Relaxed structures: P-62m TaN(11-20) on R-3m NaScO2(10-14)

3 cells of TaN(11-20) on 4 of NaScO2(10-14), with [1-100] along [4-40-1]; the film is strained by +4.2% and +0.1% in the plane and −1.3% along its normal. The learned potential PET-MAD placed the film on the substrate, for up to three pairs of terminations. DFT then relaxed up to 6 Å on each side of the interface, with the rest of the substrate held and the rest of the film rigid, and the same atoms of each slab alone.

The interface (45 N, 32 Na, 64 O, 32 Sc and 45 Ta atoms), relaxed in r2SCAN+rVV10:
218
Lattice="6.31 6.4756 0 -6.31 6.4756 0 0 0 43.2" pbc="T T F"
Na -1.577 2.211 6.733
Na 1.578 2.211 6.733
Na -1.577 8.687 6.733
Na 1.578 8.687 6.733
O -3.157 4.053 6.769
O -0.002 4.053 6.769
O 3.153 4.053 6.769
O -0.002 10.529 6.769
O 0.001 0.351 6.991
Sc -4.734 5.35 6.963
Sc -1.579 5.35 6.963
Sc 1.576 5.35 6.963
Sc 4.731 5.35 6.963
O -3.154 6.827 6.991
O 0.001 6.827 6.991
O 3.156 6.827 6.991
O -4.733 5.541 8.988
O -1.578 5.541 8.988
O 1.577 5.541 8.988
O 4.732 5.541 8.988
Sc -0.001 0.523 9.082
Na -3.156 3.714 9.12
Na -0.001 3.714 9.12
Na 3.154 3.714 9.12
Sc -3.156 6.999 9.082
Sc -0.001 6.999 9.082
Sc 3.154 6.999 9.082
Na -0.001 10.19 9.12
O -1.577 1.916 9.24
O 1.578 1.916 9.24
O -1.577 8.392 9.24
O 1.578 8.392 9.24
O 0 0.598 11.225
O -3.155 7.073 11.225
O 0 7.073 11.225
O 3.155 7.073 11.225
Sc -1.577 2.028 11.353
Sc 1.577 2.028 11.353
Na -4.732 5.265 11.353
Na -1.577 5.265 11.353
Na 1.577 5.265 11.353
Na 4.732 5.265 11.353
Sc -1.577 8.503 11.353
Sc 1.577 8.503 11.353
O -3.155 3.458 11.482
O 0 3.458 11.482
O 3.155 3.458 11.482
O 0 9.933 11.482
O -1.577 2.135 13.484
O 1.577 2.135 13.484
O -1.578 8.61 13.484
O 1.578 8.61 13.484
Na 0 0.327 13.612
Sc -3.155 3.565 13.612
Sc 0 3.565 13.612
Sc 3.155 3.565 13.612
Na -3.155 6.803 13.612
Na 0 6.803 13.612
Na 3.155 6.803 13.612
Sc 0 10.04 13.612
O -4.732 4.995 13.741
O -1.577 4.995 13.741
O 1.577 4.995 13.741
O 4.732 4.995 13.741
O -3.155 3.672 15.742
O 0 3.672 15.742
O 3.155 3.672 15.742
O 0 10.147 15.742
Na -1.578 1.864 15.871
Na 1.577 1.864 15.871
Sc -4.732 5.102 15.871
Sc -1.577 5.102 15.871
Sc 1.577 5.102 15.871
Sc 4.732 5.102 15.871
Na -1.578 8.34 15.871
Na 1.578 8.34 15.871
O 0 0.056 16
O -3.155 6.532 16
O 0 6.532 16
O 3.155 6.532 16
O -4.732 5.209 18.001
O -1.578 5.209 18.001
O 1.578 5.209 18.001
O 4.732 5.209 18.001
Sc -0.001 0.157 18.123
Na -3.155 3.385 18.133
Na 0.005 3.391 18.137
Na 3.154 3.39 18.14
Sc -3.151 6.639 18.127
Sc 0.004 6.641 18.133
Sc 3.146 6.635 18.133
Na -0.006 9.858 18.139
O -4.735 8.045 18.261
O -1.579 8.055 18.277
O 1.578 8.057 18.264
O 4.733 8.056 18.277
O 3.162 6.736 20.249
O -0.001 0.238 20.268
Na -4.748 4.905 20.308
O -3.163 6.713 20.258
O -0.003 6.732 20.251
Sc -1.586 1.637 20.391
Sc 1.587 1.645 20.406
Na -1.586 4.931 20.359
Na 1.584 4.944 20.379
Na 4.747 4.909 20.393
Sc -1.568 8.133 20.418
Sc 1.564 8.146 20.439
O -0.006 3.09 20.517
O -3.159 9.572 20.516
O 0.013 9.58 20.584
O 3.14 9.603 20.581
O -1.592 1.788 22.509
O 1.589 1.795 22.464
Sc -0.003 3.268 22.541
O -1.599 8.236 22.52
O 1.582 8.282 22.466
Sc -3.06 3.175 22.637
Sc 3.126 3.277 22.563
O -1.608 4.595 22.61
O 1.563 4.58 22.73
Sc -0.086 9.591 22.744
O -1.539 10.994 22.65
Na 0.032 6.368 22.776
Na -3.074 6.473 22.826
Na 6.264 6.509 22.812
Na 3.158 6.428 22.854
O 1.562 10.79 23.631
N -0.05 9.519 25.135
N 0.412 1.413 25.211
N -1.64 3.507 25.214
N 4.289 5.373 25.247
N -3.631 5.88 25.208
N 2.227 7.461 25.213
N 2.422 3.329 25.547
N 0.251 5.554 25.577
Ta 1.381 10.883 25.625
N -1.818 7.668 25.69
Ta 0.252 3.32 26.065
Ta -1.829 5.51 26.061
Ta 2.389 5.556 26.05
Ta 5.545 6.592 26.09
Ta -3.934 7.67 26.066
Ta 0.281 7.699 26.064
Ta 3.428 8.744 26.082
Ta -1.825 9.863 26.062
N 1.14 2.089 27.688
N -0.968 4.243 27.69
N 3.612 4.649 27.695
N -3.07 6.388 27.704
N 1.519 6.804 27.691
N -0.578 8.98 27.682
N 1.335 10.916 27.997
N 5.553 6.58 28.116
N 3.415 8.777 28.112
Ta 2.383 3.367 28.646
Ta -2.904 4.45 28.65
Ta 0.276 5.524 28.64
Ta -1.824 7.684 28.625
Ta -0.774 2.294 28.663
Ta -4.978 6.588 28.655
Ta 3.43 6.592 28.668
Ta 1.327 8.777 28.65
Ta -0.75 10.911 28.652
N 0.456 1.409 30.221
N -1.647 3.568 30.221
N 4.304 5.319 30.222
N -3.751 5.726 30.221
N 2.201 7.477 30.222
N 0.098 9.636 30.222
N 2.38 3.362 30.677
N 0.277 5.521 30.677
N -1.826 7.679 30.677
Ta 0.276 3.363 31.222
Ta -1.828 5.521 31.222
Ta 2.378 5.523 31.224
Ta 5.534 6.602 31.214
Ta -3.931 7.68 31.222
Ta 0.275 7.681 31.224
Ta 3.431 8.761 31.214
Ta -1.829 9.84 31.224
Ta 1.328 10.919 31.214
N 1.17 2.118 32.813
N -0.934 4.276 32.813
N 3.598 4.612 32.815
N -3.037 6.435 32.813
N 1.495 6.771 32.815
N -0.608 8.929 32.815
N 5.541 6.605 33.201
N 3.437 8.763 33.201
N 1.334 10.922 33.201
Ta -0.781 2.281 33.766
Ta -2.884 4.44 33.766
Ta -4.988 6.598 33.766
Ta 3.445 6.61 33.76
Ta 1.342 8.768 33.76
Ta -0.762 10.927 33.76
Ta 2.383 3.363 33.907
Ta 0.279 5.522 33.907
Ta -1.824 7.68 33.907
N 0.345 1.3 35.364
N -1.759 3.459 35.364
N 4.433 5.448 35.357
N -3.862 5.617 35.364
N 2.33 7.607 35.357
N 0.226 9.765 35.357
Ta 0.321 3.436 36.065
Ta 2.365 5.489 36.094
Ta -1.782 5.594 36.065
Ta 0.261 7.648 36.094
Ta -3.886 7.753 36.065
Ta -1.842 9.806 36.094
N 2.396 3.385 36.305
N 0.293 5.544 36.305
N -1.81 7.702 36.305
Ta 5.545 6.606 36.501
Ta 3.441 8.765 36.501
Ta 1.338 10.923 36.501

The strained slab of P-62m TaN(11-20) alone (45 N and 45 Ta atoms), relaxed in r2SCAN+rVV10:
90
Lattice="6.31 6.4756 0 -6.31 6.4756 0 0 0 25.6" pbc="T T F"
N 0.396 1.353 7.158
N -1.707 3.512 7.158
N 4.26 5.292 7.159
N -3.81 5.67 7.158
N 2.157 7.45 7.159
N 0.054 9.608 7.159
N 2.328 3.322 7.53
N 0.225 5.481 7.53
N -1.879 7.639 7.53
Ta 0.211 3.281 7.966
Ta -1.893 5.439 7.966
Ta 2.342 5.523 7.966
Ta 5.483 6.56 8.013
Ta -3.996 7.598 7.966
Ta 0.239 7.681 7.966
Ta 3.38 8.719 8.013
Ta -1.865 9.84 7.966
Ta 1.277 10.877 8.013
N 1.091 2.036 9.625
N -1.013 4.194 9.625
N 3.565 4.608 9.625
N -3.116 6.353 9.625
N 1.462 6.766 9.625
N -0.641 8.925 9.625
N 5.483 6.559 10.057
N 3.379 8.718 10.057
N 1.276 10.877 10.057
Ta -0.827 2.246 10.6
Ta 2.329 3.322 10.573
Ta -2.931 4.405 10.6
Ta 0.225 5.48 10.573
Ta -5.034 6.563 10.6
Ta 3.379 6.556 10.602
Ta -1.878 7.638 10.573
Ta 1.276 8.714 10.602
Ta -0.827 10.873 10.602
N 0.404 1.367 12.163
N -1.699 3.526 12.163
N 4.252 5.277 12.164
N -3.803 5.685 12.163
N 2.149 7.435 12.164
N 0.046 9.594 12.164
N 2.328 3.321 12.619
N 0.225 5.479 12.619
N -1.878 7.638 12.619
Ta 0.224 3.321 13.164
Ta -1.88 5.479 13.164
Ta 2.326 5.481 13.166
Ta 5.482 6.561 13.156
Ta -3.983 7.638 13.164
Ta 0.223 7.639 13.166
Ta 3.379 8.719 13.156
Ta -1.881 9.798 13.166
Ta 1.276 10.877 13.156
N 1.117 2.076 14.755
N -0.986 4.235 14.755
N 3.546 4.57 14.757
N -3.089 6.393 14.755
N 1.443 6.729 14.757
N -0.66 8.887 14.757
N 5.489 6.563 15.143
N 3.385 8.721 15.143
N 1.282 10.88 15.143
Ta -0.833 2.24 15.708
Ta -2.937 4.398 15.708
Ta -5.04 6.557 15.708
Ta 3.393 6.568 15.702
Ta 1.289 8.727 15.702
Ta -0.814 10.885 15.702
Ta 2.33 3.322 15.849
Ta 0.227 5.48 15.849
Ta -1.876 7.639 15.849
N 0.293 1.258 17.306
N -1.811 3.417 17.306
N 4.381 5.407 17.299
N -3.914 5.576 17.306
N 2.278 7.565 17.299
N 0.174 9.724 17.299
Ta 0.269 3.394 18.007
Ta 2.312 5.448 18.036
Ta -1.834 5.552 18.007
Ta 0.209 7.606 18.036
Ta -3.938 7.711 18.007
Ta -1.894 9.765 18.036
N 2.344 3.343 18.247
N 0.241 5.502 18.247
N -1.863 7.66 18.247
Ta 5.493 6.565 18.443
Ta 3.389 8.723 18.443
Ta 1.286 10.882 18.443
